Mo2GeO2 (I-4m2)

This crystal was built from Mo2CO2 (I-4m2; itself a randomly generated crystal) by replacing C by Ge.

Structure relaxed by LDA in a DFT program. Relaxed separately: the machine-learned potential PET-OMat-S and r2SCAN.

Computing times, on virtual CPUs of a shared Intel Xeon (Granite Rapids) server
Method | k-points | One run
LDA | 12×12×12 | 68 s on 1 CPU
r2SCAN | 12×12×12 | 3.6 min on 1 CPU
PET-OMat-S | n/a | under 1 s on 1 CPU
One run is the wall time to compute the 5-atom cell from scratch, at fixed geometry with those k-points, plus any analysis of its bands, orbitals and charges, which differs between methods.

The cell's proportions changed by 30% as it relaxed. A machine-learned potential finds that this structure, once disturbed, distorts and gains at least 253 meV per atom. The density of states is a broadened average over interpolated bands, and can be 20% or more from the value at the Fermi level itself.

data_Mo2GeO2
_symmetry_space_group_name_H-M 'I-4m2'
_symmetry_Int_Tables_number 119
_cell_length_a 3.389
_cell_length_b 3.389
_cell_length_c 12.843
_cell_angle_alpha 90
_cell_angle_beta 90
_cell_angle_gamma 90
loop_
_atom_site_label
_atom_site_fract_x
_atom_site_fract_y
_atom_site_fract_z
Ge1 0 0 0.5
O1 0 0 0.2031
Mo1 0 0.5 0.1416

At 0 K, PET-OMat-S finds almost no stiffness against one strain.

Property | Method and value
Formation energy (eV/atom) | LDA gives −0.733, r2SCAN gives −0.626
Volume per atom (Å³) | LDA gives 14.75, PET-OMat-S gives 19.29, r2SCAN gives 15.59
Density of states at E_F (states/eV per atom) | LDA gives 1.01, r2SCAN gives 0.86

It has no band gap in LDA, and the states at the Fermi level are mainly Mo d.